Relaxed structures: Li2MgZnN2

One point defect at a time was put into Li2MgZnN2: Li vacancy (site 1 of 2); Mg vacancy. The perfect cell has 24 atoms. Its lattice was held, and the atoms relaxed.

Li2MgZnN2 (R3m), relaxed in rMS-RPBEl (VASP):
{"group": "R3m", "cell": {"a": 3.52, "c": 17.18}, "sites": [["Li", "3a", 0, 0, 0.5094], ["Li", "3a", 0, 0, 0.9998], ["Mg", "3a", 0, 0, 0.7563], ["N", "3a", 0, 0, 0.1298], ["N", "3a", 0, 0, 0.6305], ["Zn", "3a", 0, 0, 0.2537]]}

A neutral Li vacancy (site 1 of 2) in Li2MgZnN2 (R3m), 24-atom cell, relaxed in r2SCAN (our DFT code):
{"group": "R3m", "cell": {"a": 6.952, "c": 16.983}, "sites": [["Li", "3a", 0, 0, 0.5103], ["Li", "9b", 0.1679, 0.3357, 0.3329], ["Li", "9b", 0.1684, 0.3369, 0.8418], ["Mg", "3a", 0, 0, 0.7568], ["Mg", "9b", 0.0129, 0.5064, 0.7528], ["N", "3a", 0, 0, 0.1352], ["N", "3a", 0, 0, 0.6309], ["N", "9b", 0.1673, 0.3346, 0.4636], ["N", "9b", 0.171, 0.342, 0.9619], ["Zn", "3a", 0, 0, 0.2541], ["Zn", "9b", 0.1776, 0.3551, 0.5908]]}

A neutral Li vacancy (site 1 of 2) in Li2MgZnN2 (R3m), 24-atom cell, relaxed in PBEsol (Quantum ESPRESSO):
{"group": "R3m", "cell": {"a": 6.947, "c": 16.975}, "sites": [["Li", "3a", 0, 0, 0.5105], ["Li", "9b", 0.168, 0.336, 0.3324], ["Li", "9b", 0.1685, 0.3371, 0.842], ["Mg", "3a", 0, 0, 0.7569], ["Mg", "9b", 0.0132, 0.5066, 0.7526], ["N", "3a", 0, 0, 0.1355], ["N", "3a", 0, 0, 0.6308], ["N", "9b", 0.1671, 0.3343, 0.464], ["N", "9b", 0.1709, 0.3417, 0.9618], ["Zn", "3a", 0, 0, 0.2543], ["Zn", "9b", 0.1778, 0.3556, 0.5909]]}

A neutral Li vacancy (site 1 of 2) in Li2MgZnN2 (R3m), 24-atom cell, relaxed in rMS-RPBEl (VASP):
{"group": "R3m", "cell": {"a": 7.041, "c": 17.18}, "sites": [["Li", "3a", 0, 0, 0.5116], ["Li", "9b", 0.1692, 0.3385, 0.3318], ["Li", "9b", 0.1694, 0.3388, 0.8422], ["Mg", "3a", 0, 0, 0.7575], ["Mg", "9b", 0.0125, 0.5062, 0.7529], ["N", "3a", 0, 0, 0.1353], ["N", "3a", 0, 0, 0.6314], ["N", "9b", 0.1672, 0.3345, 0.4637], ["N", "9b", 0.171, 0.3419, 0.9622], ["Zn", "3a", 0, 0, 0.2545], ["Zn", "9b", 0.1792, 0.3585, 0.59]]}

A neutral Li vacancy (site 1 of 2) in Li2MgZnN2 (R3m), 24-atom cell, relaxed in LDA (SIESTA):
{"group": "R3m", "cell": {"a": 6.888, "c": 16.853}, "sites": [["Li", "3a", 0, 0, 0.5101], ["Li", "9b", 0.1677, 0.3354, 0.3328], ["Li", "9b", 0.1683, 0.3366, 0.8419], ["Mg", "3a", 0, 0, 0.7568], ["Mg", "9b", 0.0137, 0.5068, 0.7525], ["N", "3a", 0, 0, 0.1357], ["N", "3a", 0, 0, 0.6303], ["N", "9b", 0.167, 0.334, 0.4642], ["N", "9b", 0.1709, 0.3417, 0.9616], ["Zn", "3a", 0, 0, 0.2545], ["Zn", "9b", 0.177, 0.354, 0.5909]]}

A neutral Mg vacancy in Li2MgZnN2 (R3m), 24-atom cell, relaxed in r2SCAN (our DFT code):
{"group": "R3m", "cell": {"a": 6.952, "c": 16.983}, "sites": [["Li", "3a", 0, 0, 0.5058], ["Li", "3a", 0, 0, 0.9987], ["Li", "9b", 0.0523, 0.5262, 0.4977], ["Li", "9b", 0.1952, 0.3903, 0.3508], ["Mg", "9b", 0.0009, 0.5004, 0.7568], ["N", "3a", 0, 0, 0.1279], ["N", "3a", 0, 0, 0.6219], ["N", "9b", 0.0035, 0.5018, 0.6286], ["N", "9b", 0.0172, 0.5086, 0.1326], ["Zn", "3a", 0, 0, 0.2525], ["Zn", "9b", 0.0065, 0.5033, 0.252]]}

A neutral Mg vacancy in Li2MgZnN2 (R3m), 24-atom cell, relaxed in PBEsol (Quantum ESPRESSO):
{"group": "R3m", "cell": {"a": 6.947, "c": 16.975}, "sites": [["Li", "3a", 0, 0, 0.5058], ["Li", "3a", 0, 0, 0.9979], ["Li", "9b", 0.0521, 0.5261, 0.4981], ["Li", "9b", 0.1964, 0.3927, 0.3513], ["Mg", "9b", 0.0009, 0.5004, 0.7564], ["N", "3a", 0, 0, 0.1282], ["N", "3a", 0, 0, 0.6217], ["N", "9b", 0.0031, 0.5016, 0.6281], ["N", "9b", 0.0169, 0.5085, 0.1327], ["Zn", "3a", 0, 0, 0.2527], ["Zn", "9b", 0.007, 0.5035, 0.2521]]}

A neutral Mg vacancy in Li2MgZnN2 (R3m), 24-atom cell, relaxed in rMS-RPBEl (VASP):
{"group": "R3m", "cell": {"a": 7.041, "c": 17.18}, "sites": [["Li", "3a", 0, 0, 0.5063], ["Li", "3a", 0, 0, 0.999], ["Li", "9b", 0.0538, 0.5269, 0.4979], ["Li", "9b", 0.1952, 0.3904, 0.3508], ["Mg", "9b", 0.0002, 0.5001, 0.757], ["N", "3a", 0, 0, 0.1269], ["N", "3a", 0, 0, 0.6221], ["N", "9b", 0.0027, 0.5013, 0.6287], ["N", "9b", 0.0173, 0.5087, 0.1326], ["Zn", "3a", 0, 0, 0.2504], ["Zn", "9b", 0.0068, 0.5034, 0.2522]]}

A neutral Mg vacancy in Li2MgZnN2 (R3m), 24-atom cell, relaxed in LDA (SIESTA):
{"group": "R3m", "cell": {"a": 6.888, "c": 16.853}, "sites": [["Li", "3a", 0, 0, 0.5057], ["Li", "3a", 0, 0, 0.9981], ["Li", "9b", 0.0479, 0.524, 0.4987], ["Li", "9b", 0.1946, 0.3892, 0.3503], ["Mg", "9b", 0.0011, 0.5006, 0.7561], ["N", "3a", 0, 0, 0.1289], ["N", "3a", 0, 0, 0.6216], ["N", "9b", 0.0027, 0.5013, 0.6281], ["N", "9b", 0.0165, 0.5083, 0.1327], ["Zn", "3a", 0, 0, 0.2532], ["Zn", "9b", 0.0062, 0.5031, 0.2523]]}
